Relaxed point defects in Mg2NaInTe4 (Pmn21)

Each is one defect in a periodic cell, named by the atoms that it adds and removes. Nearby atoms may have rearranged, and its site needn't be the most stable one. Unless it was free, the lattice is the bulk crystal's, which may come from another functional.

Te in place of one Na atom (In6Mg12Na5Te25, charge -3), loosely relaxed in r2SCAN+rVV10:
48
Lattice="0 7.9387 -7.5586 9.4753 0 -7.5586 -9.4753 -7.9387 -7.5586" pbc="T T T"
Te -0.069 -1.301 -19.8
In 0.008 1.388 -18.998
Te 0.055 1.539 -16.211
Te -0.099 -6.263 -16.145
Te -2.419 -2.674 -16.028
Te -4.842 1.252 -16.021
Te 4.93 1.229 -15.915
Te 6.681 5.029 -15.913
Mg -2.458 2.661 -15.518
Mg 2.55 2.673 -15.375
Mg -2.424 -5.338 -15.074
Na 0.071 -1.275 -15.137
In -4.703 -1.398 -15.048
Te -2.279 2.554 -12.771
Te 2.496 2.463 -12.613
Te 2.294 -5.249 -12.374
Te -2.308 -5.221 -12.254
Te 4.913 -1.741 -12.256
Te -4.707 -1.483 -12.221
Te 7.045 2.715 -12.215
Te 0.059 -1.378 -12.11
Te 4.52 6.21 -12.132
In 0.057 1.392 -11.76
Na -4.851 -6.747 -11.55
Na -4.636 1.384 -11.361
Mg 2.453 -2.658 -11.278
Mg -7.163 -2.526 -11.293
Mg 7.049 5.307 -11.28
Mg -2.341 -2.602 -11.247
Na 4.775 1.071 -11.079
Mg 2.192 4.839 -11.094
Mg -2.198 4.865 -11.143
Te -0.049 3.119 -9.619
Te -6.913 -2.66 -8.506
Te -2.251 -2.593 -8.5
Te 2.194 -2.626 -8.521
Te 2.636 5.04 -8.302
Te 4.593 1.229 -8.036
Na -0.086 6.61 -7.944
Mg -7.212 -5.322 -7.637
In -4.586 -1.45 -7.516
Mg -2.027 2.349 -7.474
In 4.508 -1.536 -7.394
Mg 1.983 2.352 -7.416
Te -0.015 0.421 -7.074
Te 2.23 2.83 -4.628
In -0.07 1.241 -4.335
Te -0.003 -1.428 -3.552

Te in place of one Na atom (In6Mg12Na5Te25, charge +2, atomic moments summing to 0.6 μB), relaxed in r2SCAN+rVV10:
48
Lattice="0 7.9387 -7.5586 9.4753 0 -7.5586 -9.4753 -7.9387 -7.5586" pbc="T T T"
Te 0.026 -1.289 -19.628
In 0.014 1.412 -18.877
Te 7.007 5.248 -16.164
Te 0.028 -6.429 -16.121
Te -2.451 -2.695 -16.125
Te 0.035 1.621 -16.087
Te 4.736 1.323 -15.988
Te -4.735 1.262 -15.874
In -4.752 -1.46 -15.183
Na 0.032 -1.254 -15.209
Mg 2.41 2.695 -15.166
Mg -2.305 -5.265 -15.085
Mg -2.371 2.474 -15.051
Te -4.744 -1.682 -12.385
Te 2.312 2.612 -12.387
Te 7.185 2.679 -12.376
Te -2.258 -5.276 -12.294
Te 2.266 -5.234 -12.313
Te 4.709 -1.513 -12.279
Te -2.298 2.634 -12.286
Te 4.796 6.344 -12.327
Te -0.009 -1.314 -12.134
Na -4.801 1.151 -11.471
In 0.021 1.374 -11.457
Mg -2.33 -2.657 -11.434
Mg 2.316 -2.64 -11.352
Mg 2.475 5.178 -11.423
Na -4.725 -6.697 -11.339
Mg -7.129 -2.651 -11.348
Na 4.765 1.311 -11.265
Mg 7.18 5.281 -11.341
Te -6.976 -2.736 -8.564
Te 0.051 1.698 -8.597
Te 2.418 5.239 -8.646
Te -2.635 -2.764 -8.526
Te 2.457 -2.566 -8.523
Te 4.829 1.333 -8.284
Mg -2.448 2.666 -7.585
Mg -7.069 -5.329 -7.54
In -4.89 -1.291 -7.484
In 4.803 -1.346 -7.537
Mg 2.534 2.687 -7.532
Na -0.002 6.625 -7.506
Te -0.495 -1.061 -7.412
Te 2.299 2.671 -4.774
Te 0.013 -1.319 -4.522
Mg -2.447 -2.707 -3.817
In -0.008 1.548 -3.779

Te in place of one Na atom (In6Mg12Na5Te25, charge -2, atomic moments summing to 0.6 μB), relaxed in r2SCAN+rVV10:
48
Lattice="0 7.9387 -7.5586 9.4753 0 -7.5586 -9.4753 -7.9387 -7.5586" pbc="T T T"
Te -0.059 -1.299 -19.887
In -0.001 1.37 -19.016
Te -0.069 -6.382 -16.164
Te 0.044 1.532 -16.221
Te -2.391 -2.654 -16.056
Te -4.775 1.289 -15.998
Te 4.864 1.221 -15.884
Te 6.716 5.029 -15.941
Mg -2.401 2.692 -15.408
Mg 2.493 2.682 -15.332
Mg -2.418 -5.314 -15.139
In -4.676 -1.371 -15.07
Na 0.074 -1.261 -15.096
Te 2.437 2.515 -12.557
Te -2.273 2.575 -12.645
Te 2.275 -5.26 -12.407
Te -2.276 -5.205 -12.324
Te 4.831 -1.719 -12.269
Te -4.707 -1.502 -12.25
Te 4.583 6.252 -12.175
Te 0.036 -1.379 -12.082
Te 7.033 2.716 -12.144
In 0.052 1.372 -11.677
Na -4.777 -6.72 -11.518
Mg 2.405 -2.691 -11.261
Mg -7.174 -2.504 -11.336
Na -4.681 1.359 -11.346
Mg 7.092 5.353 -11.302
Mg -2.356 -2.62 -11.232
Mg -2.325 4.966 -11.165
Na 4.7 1.082 -11.109
Mg 2.293 4.934 -11.117
Te -0.008 2.879 -9.35
Te -6.95 -2.667 -8.546
Te -2.258 -2.573 -8.475
Te 2.192 -2.61 -8.498
Te 2.658 5.06 -8.344
Te 4.629 1.227 -8.076
Na -0.058 6.498 -8.12
Mg -7.16 -5.323 -7.669
In -4.626 -1.476 -7.532
In 4.53 -1.529 -7.436
Mg -2.165 2.338 -7.383
Mg 2.095 2.34 -7.363
Te -0.034 0.433 -7.032
Te 2.249 2.806 -4.595
Te -0.008 -1.517 -4.092
In -0.07 1.348 -4.023

Te in place of one Mg atom (In6Mg11Na6Te25, charge +2), relaxed in r2SCAN+rVV10:
48
Lattice="0 7.9387 -7.5586 9.4753 0 -7.5586 -9.4753 -7.9387 -7.5586" pbc="T T T"
Te 0 -1.317 -19.657
In -0.088 1.349 -18.874
Te -0.147 -6.398 -16.186
Te -2.472 -2.696 -16.148
Te 2.454 -2.532 -16.113
Te 0.075 1.564 -16.104
Te 6.99 5.252 -16.113
Te -4.518 1.202 -15.96
Te 4.722 1.295 -15.941
Mg -2.514 -5.242 -15.072
In -4.753 -1.537 -15.102
Na -0.116 -1.234 -15.081
Mg -2.248 2.72 -15.08
Mg 2.435 2.663 -15.08
Te 7.189 2.676 -12.362
Te -2.25 -5.209 -12.312
Te -4.749 -1.598 -12.319
Te 4.747 -1.589 -12.286
Te -2.251 2.697 -12.325
Te 2.287 2.671 -12.318
Te 4.731 6.323 -12.334
Te 2.262 -5.202 -12.248
Te -0.028 -1.25 -12.101
Na -4.709 -6.71 -11.477
Mg -7.144 -2.691 -11.447
Na -4.665 1.235 -11.397
Mg 2.351 5.272 -11.359
Mg 7.105 5.268 -11.381
Mg -2.336 -2.604 -11.33
Mg 2.314 -2.471 -11.315
Na 4.743 1.268 -11.338
In 0.016 1.446 -11.308
Te -2.477 -2.672 -8.558
Te 2.469 -2.707 -8.568
Te 2.441 5.256 -8.566
Te -0.004 1.58 -8.526
Te 4.727 1.275 -8.323
Te -7.055 -5.293 -7.606
In 4.729 -1.425 -7.561
Na 0.014 -1.271 -7.595
Mg 2.392 2.641 -7.594
Mg -2.399 2.65 -7.598
Na -0.023 6.607 -7.565
In -4.625 -1.329 -7.474
Te 2.296 2.652 -4.781
Te 0.004 -1.333 -4.557
In -0.009 1.375 -3.955
Mg -2.332 -2.655 -3.762

Te in place of one Mg atom (In6Mg11Na6Te25, charge +1, atomic moments summing to 0.6 μB), relaxed in r2SCAN+rVV10:
48
Lattice="0 7.9387 -7.5586 9.4753 0 -7.5586 -9.4753 -7.9387 -7.5586" pbc="T T T"
Te -0.066 -1.34 -19.718
In -0.126 1.306 -18.858
Te -2.494 -2.777 -16.171
Te 2.433 -2.436 -16.218
Te 0.006 -6.221 -16.122
Te -4.396 1.118 -16.059
Te 0.087 1.495 -16.075
Te 7.003 5.305 -16.102
Te 4.779 1.347 -15.926
Mg -2.447 -5.34 -15.111
In -4.743 -1.564 -15.143
Na -0.148 -1.324 -15.064
Mg -2.226 2.68 -15.091
Mg 2.441 2.652 -15.112
Te -4.75 -1.596 -12.358
Te 7.149 2.629 -12.366
Te -2.277 -5.233 -12.325
Te 4.712 -1.624 -12.344
Te -2.253 2.708 -12.329
Te 2.28 2.671 -12.333
Te 4.697 6.312 -12.314
Te 2.233 -5.291 -12.133
Te -0.025 -1.284 -12.082
Na -4.78 -6.689 -11.552
Mg -7.174 -2.661 -11.497
Na -4.661 1.225 -11.374
Mg 7.077 5.219 -11.399
Mg -2.357 -2.633 -11.336
Mg 2.316 -2.571 -11.31
Na 4.708 1.218 -11.318
In 0.01 1.426 -11.335
Mg 2.299 5.271 -11.344
Te -2.498 -2.694 -8.559
Te 2.4 5.265 -8.551
Te 2.434 -2.691 -8.543
Te -0.008 1.569 -8.55
Te 4.695 1.271 -8.295
In -4.687 -1.312 -7.553
Na -0.03 -1.265 -7.559
Mg -2.36 2.697 -7.592
Mg 2.361 2.651 -7.58
Na -0.014 6.801 -7.635
In 4.704 -1.432 -7.541
Te -6.515 -5.056 -7.411
Te 2.221 2.671 -4.796
Te -0.023 -1.287 -4.522
Mg -2.353 -2.633 -3.767
In -0.049 1.418 -3.786

Te in place of one In atom (In5Mg12Na6Te25, charge +1), relaxed in r2SCAN+rVV10:
48
Lattice="0 7.9387 -7.5586 9.4753 0 -7.5586 -9.4753 -7.9387 -7.5586" pbc="T T T"
Te -0.014 -1.506 -19.733
Te -0.009 1.39 -18.908
Te 0.008 -6.352 -16.101
Te -2.449 -2.664 -16.122
Te 2.477 -2.652 -16.126
Te 6.997 5.249 -16.109
Te -0.002 1.66 -15.978
Te -4.734 1.289 -15.868
Te 4.757 1.295 -15.913
Mg -2.396 -5.286 -15.218
Na 0.012 -1.266 -15.151
In -4.736 -1.428 -15.135
Mg -2.472 2.704 -15.066
Mg 2.492 2.695 -15.097
Te -2.351 -5.175 -12.366
Te 2.336 -5.142 -12.38
Te -4.714 -1.619 -12.341
Te 4.747 -1.64 -12.339
Te 7.193 2.608 -12.343
Te -2.26 2.69 -12.3
Te 2.282 2.675 -12.331
Te 4.733 6.34 -12.325
Te 0.004 -1.258 -12.133
Na -4.713 1.232 -11.375
Na 4.724 1.213 -11.358
Mg 2.342 5.282 -11.355
Na -4.778 -6.717 -11.334
Mg -7.074 -2.71 -11.341
Mg -2.313 -2.551 -11.299
Mg 2.332 -2.537 -11.303
In 0.012 1.432 -11.32
Mg 7.058 5.189 -11.347
Te 2.485 5.246 -8.569
Te -2.458 -2.664 -8.535
Te 2.462 -2.66 -8.541
Te 0.01 1.588 -8.537
Te 4.744 1.292 -8.323
Mg -7.073 -5.267 -7.655
Na 0.01 6.661 -7.663
In -4.731 -1.388 -7.561
In 4.747 -1.406 -7.555
Mg -2.383 2.649 -7.574
Mg 2.404 2.65 -7.578
Na 0.008 -1.246 -7.549
Te 2.273 2.662 -4.788
Te 0.008 -1.303 -4.53
Mg -2.324 -2.643 -3.77
In 0.007 1.393 -3.785

Te in place of one In atom (In5Mg12Na6Te25, charge +2, atomic moments summing to 0.6 μB), relaxed in r2SCAN+rVV10:
48
Lattice="0 7.9387 -7.5586 9.4753 0 -7.5586 -9.4753 -7.9387 -7.5586" pbc="T T T"
Te -0.006 -1.488 -19.799
Te 0.012 1.421 -18.999
Te -2.338 -2.613 -16.157
Te 2.407 -2.645 -16.158
Te 0.029 1.858 -16.187
Te 6.939 5.202 -16.063
Te 0.014 -6.381 -16.007
Te 4.807 1.248 -15.994
Te -4.782 1.281 -15.786
Mg -2.369 -5.223 -15.214
In -4.681 -1.478 -15.213
Na 0.043 -1.046 -15.234
Mg 2.608 2.729 -15.173
Mg -2.518 2.708 -15.091
Te 4.623 -2.016 -12.402
Te -4.649 -1.908 -12.421
Te 2.346 2.622 -12.401
Te -2.295 -5.069 -12.32
Te 2.372 -4.993 -12.251
Te 7.114 2.545 -12.29
Te -2.25 2.633 -12.33
Te 4.75 6.473 -12.261
Te -0.006 -1.197 -12.214
Na -4.705 1.036 -11.522
Mg -7.097 -2.738 -11.355
Na 4.689 0.946 -11.404
Mg 2.39 5.244 -11.416
Mg 7.033 5.171 -11.377
Na -4.83 -6.56 -11.274
In 0.048 1.467 -11.336
Mg -2.22 -2.456 -11.186
Mg 2.182 -2.4 -11.103
Te 0.037 1.62 -8.564
Te 2.544 5.205 -8.626
Te -2.444 -2.627 -8.456
Te 2.433 -2.554 -8.384
Te 4.793 1.331 -8.364
Na 0.025 6.573 -7.783
Mg -7.1 -5.22 -7.566
In -4.793 -1.415 -7.605
Mg 2.438 2.635 -7.596
In 4.779 -1.325 -7.486
Mg -2.363 2.606 -7.529
Na -0.041 -1.14 -7.398
Te 2.143 2.657 -4.815
Te -0.027 -1.348 -4.402
Mg -2.349 -2.732 -3.714
In -0.054 1.363 -3.7

Na in place of one Te atom (In6Mg12Na7Te23, charge +1), relaxed in r2SCAN+rVV10:
48
Lattice="0 7.9387 -7.5586 9.4753 0 -7.5586 -9.4753 -7.9387 -7.5586" pbc="T T T"
Te -0.007 -1.061 -19.412
In 0.813 1.858 -18.994
Te 0.011 -6.464 -16.072
Te 2.377 -2.696 -16.086
Te 0.01 1.975 -16.147
Te -2.434 -2.756 -16.018
Te 7.069 5.219 -16.012
Te -4.627 1.209 -15.898
Te 4.675 1.281 -15.9
Na -0.075 -0.885 -15.639
Mg -2.477 -5.385 -15.091
In -4.74 -1.485 -15.05
Mg -2.388 2.67 -14.993
Mg 2.374 2.577 -14.921
Na 0.325 -3.885 -14.082
Te -1.924 -5.19 -12.378
Te 4.688 -1.825 -12.321
Te 7.21 2.687 -12.302
Te -4.794 -1.447 -12.249
Te -0.018 -1.304 -12.203
Te -2.343 2.566 -12.188
Te 4.753 6.284 -12.176
Te 2.333 2.598 -12.144
Na -5.199 1.527 -11.48
Na -4.33 -6.705 -11.447
Mg -2.413 -2.654 -11.377
Mg -7.233 -2.547 -11.387
Na 4.829 1.076 -11.31
Mg 7.23 5.314 -11.273
In 0.002 1.391 -11.239
Mg 2.346 5.225 -11.206
Mg 2.29 -2.347 -11.077
Mg -6.923 -5.417 -9.088
Te -2.602 -2.735 -8.578
Te 2.527 -2.749 -8.395
Te 0.005 1.439 -8.423
Te 2.451 5.161 -8.408
Te 4.706 1.19 -8.245
Na -0.08 -1.464 -7.555
In -4.79 -1.408 -7.567
Mg -2.411 2.575 -7.551
In 4.8 -1.494 -7.405
Mg 2.4 2.547 -7.435
Na 0.031 6.604 -7.289
Te -0.004 -1.409 -4.513
Te 2.324 2.607 -4.515
In -0.099 1.28 -3.769
Mg -2.337 -2.749 -3.682

Na in place of one Te atom (In6Mg12Na7Te23, charge +3), relaxed in r2SCAN+rVV10:
48
Lattice="0 7.9387 -7.5586 9.4753 0 -7.5586 -9.4753 -7.9387 -7.5586" pbc="T T T"
Te -0.125 -1.333 -19.825
In -0.632 1.035 -18.604
Te 2.318 -2.586 -16.151
Te -4.476 1.17 -16.244
Te 0.054 2.003 -16.161
Te 0.152 -6.397 -16.005
Te -2.238 -2.677 -15.955
Te 6.985 5.139 -16.034
Te 4.787 1.254 -15.882
Mg -2.407 -5.401 -15.322
In -4.641 -1.439 -15.144
Na 0.023 -0.745 -15.057
Mg -2.467 2.684 -15.055
Mg 2.587 2.621 -14.966
Na 0.377 -3.827 -14.071
Te -2.025 -5.053 -12.494
Te 4.606 -1.992 -12.321
Te -4.772 -1.373 -12.333
Te -2.223 2.648 -12.288
Te 2.397 2.526 -12.204
Te 7.182 2.567 -12.243
Te 4.799 6.287 -12.101
Te -0.035 -1.306 -12.027
Na -4.556 -6.633 -11.892
Mg -7.171 -2.459 -11.411
Na -4.831 1.506 -11.36
Na 4.844 0.932 -11.318
Mg -2.472 -2.526 -11.238
In 0.033 1.449 -11.229
Mg 7.156 5.138 -11.199
Mg 2.401 5.154 -11.237
Mg 2.338 -1.93 -10.814
Mg -6.805 -5.326 -9.167
Te -2.596 -2.687 -8.494
Te 0.071 1.493 -8.433
Te 2.605 5.12 -8.449
Te 2.451 -2.666 -8.219
Te 4.744 1.14 -8.224
Na 0.058 6.555 -7.833
In -4.844 -1.414 -7.532
Mg -2.328 2.554 -7.488
Na -0.146 -1.331 -7.395
Mg 2.464 2.552 -7.44
In 4.827 -1.532 -7.313
Te 2.243 2.732 -4.554
Te 0.033 -1.406 -4.378
Mg -2.353 -2.708 -3.687
In -0.059 1.289 -3.7

Na in place of one Te atom (In6Mg12Na7Te23, charge -1), relaxed in r2SCAN+rVV10:
48
Lattice="0 7.9387 -7.5586 9.4753 0 -7.5586 -9.4753 -7.9387 -7.5586" pbc="T T T"
Te -0.051 -1.543 -19.477
In 0.821 1.482 -19.138
Na -0.03 -0.974 -16.407
Te -0.044 1.929 -16.193
Te -2.572 -2.765 -16.099
Te 2.506 -2.697 -16.064
Te 7.122 5.263 -16.028
Te 0.111 -6.208 -15.909
Te 4.704 1.362 -15.881
Te -4.839 1.316 -15.672
Mg -2.509 -5.438 -15.094
Mg -2.421 2.638 -14.979
Mg 2.333 2.662 -15.045
In -4.756 -1.409 -14.949
Na -0.121 -3.42 -14.249
Te -1.907 -5.255 -12.38
Te 4.796 -1.533 -12.306
Te 7.237 2.461 -12.282
Te 2.175 2.757 -12.265
Te 4.74 6.342 -12.321
Te -4.743 -1.576 -12.158
Te -2.452 2.62 -12.176
Te 0.089 -1.321 -12.114
Mg 2.451 -3.043 -11.813
Na -5.217 1.411 -11.41
Mg 7.071 5.079 -11.389
Mg -7.143 -2.826 -11.326
Mg -2.263 -2.692 -11.311
Na 4.623 1.287 -11.348
In -0.079 1.375 -11.313
Na -4.39 -6.647 -11.211
Mg 2.367 5.324 -11.217
Te 2.604 -2.834 -8.84
Te -2.511 -2.707 -8.515
Te -0.009 1.439 -8.481
Te 2.446 5.243 -8.419
Te 4.656 1.205 -8.315
Na 0.139 -1.499 -7.604
In 4.72 -1.534 -7.597
In -4.717 -1.33 -7.542
Mg -2.36 2.612 -7.536
Mg 2.337 2.599 -7.483
Na 0.036 6.777 -7.343
Mg -6.868 -5.025 -6.8
Te 2.432 2.49 -4.686
Te 0.038 -1.311 -4.473
Mg -2.325 -2.667 -3.729
In 0.102 1.381 -3.602

Na in place of one Te atom (In6Mg12Na7Te23, charge +2, atomic moments summing to 0.5 μB), relaxed in r2SCAN+rVV10:
48
Lattice="0 7.9387 -7.5586 9.4753 0 -7.5586 -9.4753 -7.9387 -7.5586" pbc="T T T"
Te -0.061 -1.265 -19.507
In 0.282 1.482 -18.829
Te 0.038 -6.45 -16.06
Te 2.394 -2.696 -16.083
Te -2.416 -2.772 -15.988
Te 0.033 1.931 -16.049
Te 7.053 5.218 -16.007
Te -4.612 1.193 -15.908
Te 4.716 1.278 -15.925
Na -0.058 -0.933 -15.568
Mg -2.471 -5.432 -15.174
In -4.734 -1.497 -15.053
Mg -2.435 2.696 -15.002
Mg 2.477 2.609 -14.941
Na 0.305 -3.859 -14.081
Te -1.99 -5.14 -12.408
Te 4.685 -1.839 -12.339
Te -4.779 -1.455 -12.253
Te 7.232 2.655 -12.331
Te -0.03 -1.246 -12.231
Te -2.316 2.64 -12.214
Te 2.369 2.599 -12.17
Te 4.736 6.312 -12.17
Na -5.051 1.49 -11.454
Na -4.373 -6.697 -11.45
Mg -7.176 -2.585 -11.363
Mg -2.386 -2.576 -11.326
Na 4.876 1.07 -11.347
In 0.007 1.456 -11.271
Mg 2.353 5.22 -11.209
Mg 7.111 5.218 -11.231
Mg 2.318 -1.952 -10.994
Mg -6.898 -5.417 -9.109
Te -2.562 -2.708 -8.556
Te 0.035 1.453 -8.463
Te 2.515 -2.719 -8.401
Te 2.472 5.15 -8.415
Te 4.699 1.171 -8.281
In -4.778 -1.399 -7.569
Mg -2.371 2.573 -7.578
Na -0.058 -1.413 -7.505
In 4.798 -1.493 -7.395
Mg 2.415 2.547 -7.444
Na 0.037 6.599 -7.408
Te 0.009 -1.403 -4.485
Te 2.336 2.599 -4.521
In -0.079 1.278 -3.76
Mg -2.337 -2.693 -3.663

Na in place of one In atom (In5Mg12Na7Te24, charge -1, atomic moments summing to 0.6 μB), relaxed in r2SCAN+rVV10:
48
Lattice="0 7.9387 -7.5586 9.4753 0 -7.5586 -9.4753 -7.9387 -7.5586" pbc="T T T"
Te 0.02 -1.725 -19.793
Na 0.003 0.874 -18.5
Te 0.014 -6.261 -16.264
Te -2.491 -2.604 -16.255
Te 7.035 5.331 -16.087
Te 4.665 1.35 -15.965
Te -4.717 1.375 -15.853
Te -0.027 1.591 -15.694
Mg -2.326 -5.154 -15.191
In -4.719 -1.354 -15.141
Na -0.003 -1.316 -15.073
Mg 2.345 2.663 -14.974
Mg -2.372 2.68 -14.912
Te -1.742 -5.061 -12.483
Te 1.727 -5.095 -12.519
Te 4.696 -1.647 -12.392
Te 7.127 2.422 -12.431
Te -4.741 -1.579 -12.344
Te 4.805 6.381 -12.287
Te 2.331 2.753 -12.184
Te -2.434 2.681 -12.115
Te -0.002 -1.168 -12.026
Mg -7.119 -2.875 -11.502
Na -5.175 1.349 -11.489
Mg 7.163 5.052 -11.505
Na -4.251 -6.594 -11.386
Mg -2.318 -2.583 -11.356
Mg 2.288 -2.631 -11.367
In -0.023 1.531 -11.321
Mg 2.388 5.373 -11.289
Na 4.678 1.133 -11.248
Te -7 -2.604 -8.698
Te -2.496 -2.712 -8.559
Te 2.534 -2.704 -8.567
Te 0.018 1.628 -8.507
Te 2.445 5.334 -8.507
Te 4.805 1.351 -8.248
Mg -7.089 -5.172 -7.665
Na 0.016 -1.286 -7.682
Mg -2.428 2.669 -7.657
In -4.747 -1.356 -7.642
Mg 2.421 2.704 -7.56
In 4.748 -1.374 -7.518
Na -0.003 6.837 -7.547
Te 2.474 2.409 -4.788
Te 0.009 -1.369 -4.611
In 0.041 1.357 -3.911
Mg -2.371 -2.604 -3.759

Mg in place of one Te atom (In6Mg13Na6Te23, charge +2), relaxed in r2SCAN+rVV10:
48
Lattice="0 7.9387 -7.5586 9.4753 0 -7.5586 -9.4753 -7.9387 -7.5586" pbc="T T T"
Te 0.03 -1.011 -19.512
In 0.968 1.944 -18.977
Na -0.168 -0.731 -16.471
Te -0.009 2.135 -16.158
Te -2.435 -2.761 -16.056
Te 0.039 -6.372 -16.033
Te -4.536 1.122 -16.041
Te 7.107 5.167 -15.968
Te 2.191 -2.734 -15.896
Te 4.655 1.233 -15.832
Mg -2.507 -5.451 -15.211
In -4.773 -1.473 -14.986
Mg 2.376 2.546 -14.866
Mg -2.422 2.595 -14.912
Mg -0.201 -3.333 -14.312
Te -1.689 -5.023 -12.55
Te 7.227 2.652 -12.28
Te 4.685 -1.873 -12.212
Te -4.801 -1.44 -12.189
Te -0.002 -1.378 -12.113
Te -2.304 2.554 -12.128
Te 2.368 2.595 -12.099
Te 4.793 6.336 -12.14
Na -4.228 -6.599 -11.654
Na -5.111 1.539 -11.378
Mg 7.272 5.305 -11.394
Mg -7.261 -2.553 -11.326
Mg -2.433 -2.623 -11.272
Na 4.835 1.048 -11.272
In 0.05 1.39 -11.203
Mg 2.392 5.234 -11.189
Mg 2.296 -2.527 -11.019
Mg -6.858 -5.429 -9.031
Te -2.811 -2.838 -8.53
Te 0.011 1.298 -8.392
Te 2.495 5.098 -8.389
Te 2.544 -2.785 -8.319
Te 4.674 1.14 -8.197
Na -0.176 -1.65 -7.545
Mg -2.38 2.506 -7.538
In 4.829 -1.556 -7.375
In -4.899 -1.417 -7.422
Mg 2.359 2.492 -7.392
Na 0.086 6.64 -7.41
Te 0.038 -1.394 -4.478
Te 2.357 2.636 -4.457
In -0.061 1.288 -3.73
Mg -2.285 -2.746 -3.636

Mg in place of one Te atom (In6Mg13Na6Te23, charge +3, atomic moments summing to 0.5 μB), relaxed in r2SCAN+rVV10:
48
Lattice="0 7.9387 -7.5586 9.4753 0 -7.5586 -9.4753 -7.9387 -7.5586" pbc="T T T"
Te -0.034 -1.179 -19.55
In 0.432 1.593 -18.848
Na -0.14 -0.853 -16.413
Te -4.493 1.095 -16.109
Te 0.034 2.018 -16.073
Te 0.088 -6.347 -15.981
Te -2.438 -2.792 -16.01
Te 7.073 5.158 -15.95
Te 2.252 -2.752 -15.906
Te 4.715 1.238 -15.855
Mg -2.498 -5.499 -15.275
In -4.78 -1.469 -14.989
Mg -2.463 2.627 -14.966
Mg 2.482 2.583 -14.896
Mg -0.135 -3.388 -14.34
Te -1.752 -4.97 -12.557
Te 7.245 2.613 -12.282
Te 4.68 -1.917 -12.225
Te -4.808 -1.406 -12.196
Te -0.019 -1.314 -12.215
Te -2.268 2.626 -12.194
Te 2.421 2.588 -12.13
Te 4.767 6.349 -12.124
Na -4.281 -6.596 -11.719
Na -4.999 1.554 -11.362
Mg -7.209 -2.576 -11.3
Mg -2.416 -2.51 -11.254
Na 4.882 1.014 -11.282
In 0.057 1.451 -11.27
Mg 7.148 5.213 -11.318
Mg 2.393 5.215 -11.185
Mg 2.295 -2.08 -10.918
Mg -6.806 -5.446 -9.069
Te -2.744 -2.79 -8.527
Te 0.041 1.322 -8.461
Te 2.501 5.096 -8.386
Te 2.49 -2.736 -8.301
Te 4.671 1.113 -8.208
Na -0.185 -1.547 -7.454
Mg -2.329 2.502 -7.54
Na 0.069 6.631 -7.49
In -4.864 -1.4 -7.423
Mg 2.372 2.494 -7.41
In 4.81 -1.567 -7.346
Te 2.351 2.641 -4.472
Te 0.045 -1.383 -4.416
In -0.039 1.295 -3.691
Mg -2.284 -2.711 -3.607

In in place of one Te atom (In7Mg12Na6Te23, charge +1), relaxed in r2SCAN+rVV10:
48
Lattice="0 7.9387 -7.5586 9.4753 0 -7.5586 -9.4753 -7.9387 -7.5586" pbc="T T T"
Te -0.078 -1.279 -19.577
In 0.798 1.459 -18.846
Te 2.415 -2.607 -16.253
Te 0.064 -6.388 -16.07
Te -2.436 -2.735 -16.048
Te 4.694 1.304 -16.015
Te 0.025 1.709 -16.036
Te 7.013 5.23 -16.034
Te -4.676 1.274 -15.754
Na -0.04 -1.112 -15.24
In -4.72 -1.477 -15.077
Mg -2.385 -5.31 -15.036
Mg 2.397 2.567 -14.974
Mg -2.336 2.666 -14.997
In 0.946 -4.263 -13.545
Te 4.693 -1.792 -12.405
Te -1.839 -5.223 -12.318
Te -4.752 -1.499 -12.278
Te 7.19 2.588 -12.339
Te -2.355 2.595 -12.194
Te 2.349 2.589 -12.186
Te 4.749 6.298 -12.16
Te -0.019 -1.264 -12.105
Na -5.233 1.506 -11.65
Mg -7.214 -2.599 -11.523
Na -4.242 -6.738 -11.298
Mg -2.385 -2.675 -11.342
Na 4.818 1.065 -11.273
Mg 7.17 5.188 -11.289
In -0.01 1.453 -11.233
Mg 2.364 5.195 -11.209
Mg 2.355 -2.14 -11.043
Mg -6.888 -5.336 -9.142
Te -2.522 -2.723 -8.554
Te 2.49 -2.717 -8.39
Te 0.042 1.53 -8.422
Te 2.463 5.174 -8.413
Te 4.791 1.221 -8.214
In -4.771 -1.381 -7.671
Mg -2.418 2.585 -7.588
Na -0.066 -1.343 -7.511
In 4.776 -1.468 -7.384
Mg 2.469 2.564 -7.447
Na 0.007 6.63 -7.446
Te 0.005 -1.43 -4.472
Te 2.378 2.53 -4.529
In -0.075 1.27 -3.776
Mg -2.371 -2.726 -3.701

In in place of one Te atom (In7Mg12Na6Te23, charge +3), relaxed in r2SCAN+rVV10:
48
Lattice="0 7.9387 -7.5586 9.4753 0 -7.5586 -9.4753 -7.9387 -7.5586" pbc="T T T"
Te -0.202 -1.253 -19.835
In -0.745 1.076 -18.524
Te -4.339 1.127 -16.445
Te 2.361 -2.641 -16.203
Te 0.278 -6.344 -15.981
Te -2.278 -2.712 -15.989
Te 0.038 1.841 -16.039
Te 6.94 5.11 -16.028
Te 4.782 1.255 -15.82
Mg -2.305 -5.392 -15.293
In -4.636 -1.416 -15.202
Na 0.017 -0.967 -15.073
Mg -2.469 2.671 -15.056
Mg 2.558 2.625 -14.945
In 1.163 -4.236 -13.569
Te -1.99 -4.957 -12.497
Te -4.824 -1.284 -12.385
Te 4.582 -1.94 -12.309
Te -2.291 2.662 -12.285
Na -4.569 -6.602 -12.244
Te 2.352 2.558 -12.183
Te 7.153 2.57 -12.198
Te 4.743 6.303 -12.125
Te -0.087 -1.278 -12.036
Mg -7.23 -2.396 -11.486
Mg -2.548 -2.454 -11.251
Na 4.785 0.967 -11.26
Na -4.891 1.55 -11.279
In -0.019 1.469 -11.235
Mg 2.373 5.174 -11.208
Mg 7.111 5.166 -11.221
Mg 2.267 -2.026 -10.876
Mg -6.67 -5.355 -9.309
Te -2.587 -2.686 -8.503
Te 0.071 1.503 -8.432
Te 2.559 5.17 -8.425
Te 2.389 -2.679 -8.257
Te 4.806 1.155 -8.161
Na -0.014 6.592 -7.881
In -4.839 -1.424 -7.525
Mg 2.482 2.572 -7.506
Mg -2.319 2.545 -7.44
In 4.767 -1.563 -7.337
Na -0.165 -1.307 -7.342
Te 2.214 2.784 -4.612
Te 0.002 -1.372 -4.317
Mg -2.391 -2.703 -3.679
In -0.057 1.336 -3.685
